Relaxed surfaces of GaGe2Bi (I-42d)

Miller indices refer to the conventional cell with roughly a = 6.1 Å, c = 12.3 Å. A slab's termination, or an adsorbate's site, needn't be the most stable one. Unless it was free, the lattice is the bulk crystal's, which may come from another functional.

A (112) slab (6 Bi, 6 Ga and 12 Ge atoms), relaxed in RPBE with the first 8 atoms held:
24
Lattice="7.5997 0 0 0 8.7421 0 0 0 22.6466" pbc="T T F"
Ge 5.199 4.198 10.806
Ge 1.4 6.729 10.806
Ge 5.001 0.173 11.088
Ge 1.201 2.013 11.088
Ga 2.572 0 11.841
Ga 6.371 2.186 11.841
Bi 2.572 4.371 11.841
Bi 6.371 6.557 11.841
Ge 6.631 0.032 6.911
Ge 2.831 2.154 6.911
Ga 3.809 4.178 8.096
Ga 0.009 6.75 8.096
Bi 4.18 0.024 8.361
Bi 0.38 2.162 8.361
Ge 6.277 4.53 8.369
Ge 2.477 6.397 8.369
Ge 2.46 0.049 14.406
Ge 6.26 2.136 14.406
Ge 2.513 4.395 14.706
Ge 6.313 6.533 14.706
Ga 7.537 4.286 14.844
Ga 3.737 6.642 14.844
Bi 0 0.053 15.789
Bi 3.8 2.132 15.789

A (112) slab with O added as an adsorbate (6 Bi, 6 Ga, 12 Ge and 1 O atoms), relaxed in RPBE with the first 16 atoms held:
25
Lattice="7.5997 0 0 0 8.7421 0 0 0 22.6466" pbc="T T F"
Bi 0 0.053 5.607
Bi 3.8 2.132 5.607
Ga 7.537 4.286 6.552
Ga 3.737 6.642 6.552
Ge 2.513 4.395 6.691
Ge 6.313 6.533 6.691
Ge 2.46 0.049 6.991
Ge 6.26 2.136 6.991
Ga 2.572 0 9.556
Ga 6.371 2.186 9.556
Bi 2.572 4.371 9.556
Bi 6.371 6.557 9.556
Ge 5.001 0.173 10.308
Ge 1.201 2.013 10.308
Ge 5.199 4.198 10.591
Ge 1.4 6.729 10.591
Ge 6.306 4.438 12.939
Bi 4.078 0.097 13.008
Bi 0.37 2.093 13.081
Ge 2.378 6.522 13.055
Ga 7.485 6.696 13.317
Ga 3.959 4.635 13.728
Ge 6.513 8.728 14.435
O 3.374 3.458 15.034
Ge 2.581 1.856 15.06

A (112) slab with O added as an adsorbate (6 Bi, 6 Ga, 12 Ge and 1 O atoms), relaxed in RPBE with the first 16 atoms held:
25
Lattice="7.5997 0 0 0 8.7421 0 0 0 22.6466" pbc="T T F"
Ge 6.631 0.032 5.661
Ge 2.831 2.154 5.661
Ga 3.809 4.178 6.846
Ga 0.009 6.75 6.846
Bi 4.18 0.024 7.111
Bi 0.38 2.162 7.111
Ge 6.277 4.53 7.119
Ge 2.477 6.397 7.119
Ge 5.199 4.198 9.556
Ge 1.4 6.729 9.556
Ge 5.001 0.173 9.838
Ge 1.201 2.013 9.838
Ga 2.572 0 10.591
Ga 6.371 2.186 10.591
Bi 2.572 4.371 10.591
Bi 6.371 6.557 10.591
Ge 2.42 0.085 13.146
Ge 6.239 2.046 13.136
Ge 6.289 6.644 13.433
Ge 2.874 4.402 13.589
Ga 3.793 6.791 13.579
Ga 7.153 4.297 13.805
O 1.28 4.433 14.44
Bi 0.032 0.073 14.598
Bi 3.894 1.994 14.618

A (112) slab (6 Bi, 6 Ga and 12 Ge atoms), relaxed in RPBE with the first 16 atoms held:
24
Lattice="7.5997 0 0 0 8.7421 0 0 0 22.6466" pbc="T T F"
Bi 0 0.053 5.607
Bi 3.8 2.132 5.607
Ga 7.537 4.286 6.552
Ga 3.737 6.642 6.552
Ge 2.513 4.395 6.691
Ge 6.313 6.533 6.691
Ge 2.46 0.049 6.991
Ge 6.26 2.136 6.991
Ga 2.572 0 9.556
Ga 6.371 2.186 9.556
Bi 2.572 4.371 9.556
Bi 6.371 6.557 9.556
Ge 5.001 0.173 10.308
Ge 1.201 2.013 10.308
Ge 5.199 4.198 10.591
Ge 1.4 6.729 10.591
Bi 4.169 0.008 13.033
Bi 0.364 2.149 13.031
Ge 6.26 4.528 13.018
Ge 2.466 6.373 13.015
Ga 3.798 4.154 13.312
Ga 0.003 6.74 13.316
Ge 6.614 0.022 14.49
Ge 2.808 2.137 14.489

A (112) slab with CO added as an adsorbate (6 Bi, 1 C, 6 Ga, 12 Ge and 1 O atoms), relaxed in RPBE with the first 16 atoms held:
26
Lattice="7.5997 0 0 0 8.7421 0 0 0 22.6466" pbc="T T F"
Bi 0 0.053 5.607
Bi 3.8 2.132 5.607
Ga 7.537 4.286 6.552
Ga 3.737 6.642 6.552
Ge 2.513 4.395 6.691
Ge 6.313 6.533 6.691
Ge 2.46 0.049 6.991
Ge 6.26 2.136 6.991
Ga 2.572 0 9.556
Ga 6.371 2.186 9.556
Bi 2.572 4.371 9.556
Bi 6.371 6.557 9.556
Ge 5.001 0.173 10.308
Ge 1.201 2.013 10.308
Ge 5.199 4.198 10.591
Ge 1.4 6.729 10.591
Bi 5.243 0.17 13.132
Bi 1.394 2.211 13.131
Ga 5.097 4.185 13.159
Ga 1.214 6.823 13.171
Ge 7.575 4.615 13.393
Ge 3.801 6.461 13.534
Ge 0.144 0.006 14.502
Ge 3.917 2.322 14.487
C 3.889 6.639 15.504
O 3.927 6.699 16.66

A (112) slab with CO added as an adsorbate (6 Bi, 1 C, 6 Ga, 12 Ge and 1 O atoms), relaxed in RPBE with the first 16 atoms held:
26
Lattice="7.5997 0 0 0 8.7421 0 0 0 22.6466" pbc="T T F"
Ge 6.631 0.032 5.661
Ge 2.831 2.154 5.661
Ga 3.809 4.178 6.846
Ga 0.009 6.75 6.846
Bi 4.18 0.024 7.111
Bi 0.38 2.162 7.111
Ge 6.277 4.53 7.119
Ge 2.477 6.397 7.119
Ge 5.199 4.198 9.556
Ge 1.4 6.729 9.556
Ge 5.001 0.173 9.838
Ge 1.201 2.013 9.838
Ga 2.572 0 10.591
Ga 6.371 2.186 10.591
Bi 2.572 4.371 10.591
Bi 6.371 6.557 10.591
Ge 2.486 0.05 13.15
Ge 6.275 2.156 13.156
Ge 2.52 4.399 13.436
Ge 6.346 6.553 13.455
Ga 7.551 4.302 13.592
Ga 3.773 6.64 13.731
Bi 0.021 0.074 14.536
Bi 3.806 2.148 14.535
C 3.668 6.673 15.888
O 3.454 6.733 17.015

A (112) slab with CO added as an adsorbate (6 Bi, 1 C, 6 Ga, 12 Ge and 1 O atoms), relaxed in RPBE with the first 16 atoms held:
26
Lattice="7.5997 0 0 0 8.7421 0 0 0 22.6466" pbc="T T F"
Bi 0 0.053 5.607
Bi 3.8 2.132 5.607
Ga 7.537 4.286 6.552
Ga 3.737 6.642 6.552
Ge 2.513 4.395 6.691
Ge 6.313 6.533 6.691
Ge 2.46 0.049 6.991
Ge 6.26 2.136 6.991
Ga 2.572 0 9.556
Ga 6.371 2.186 9.556
Bi 2.572 4.371 9.556
Bi 6.371 6.557 9.556
Ge 5.001 0.173 10.308
Ge 1.201 2.013 10.308
Ge 5.199 4.198 10.591
Ge 1.4 6.729 10.591
Ge 1.751 2.293 12.785
Bi 3.676 0.057 12.981
Ge 5.616 4.535 13.123
Ge 1.731 6.591 13.104
Ga 3.057 4.41 13.4
Ga 6.789 6.86 13.659
Bi 7.102 2.466 14.513
Ge 5.67 0.002 15.007
C 2.903 4.317 15.576
O 3.044 4.343 16.714

A (112) slab (6 Bi, 6 Ga and 12 Ge atoms), relaxed in RPBE with the first 16 atoms held:
24
Lattice="7.5997 0 0 0 8.7421 0 0 0 22.6466" pbc="T T F"
Bi 0 0.053 5.607
Bi 3.8 2.132 5.607
Ga 7.537 4.286 6.552
Ga 3.737 6.642 6.552
Ge 2.513 4.395 6.691
Ge 6.313 6.533 6.691
Ge 2.46 0.049 6.991
Ge 6.26 2.136 6.991
Ga 2.572 0 9.556
Ga 6.371 2.186 9.556
Bi 2.572 4.371 9.556
Bi 6.371 6.557 9.556
Ge 5.001 0.173 10.308
Ge 1.201 2.013 10.308
Ge 5.199 4.198 10.591
Ge 1.4 6.729 10.591
Bi 5.096 0.039 13.138
Bi 1.294 2.18 13.136
Ga 4.955 4.184 13.176
Ga 1.156 6.779 13.179
Ge 7.45 4.584 13.348
Ge 3.651 6.379 13.339
Ge 3.824 2.259 14.462
Ge 0.024 8.704 14.466
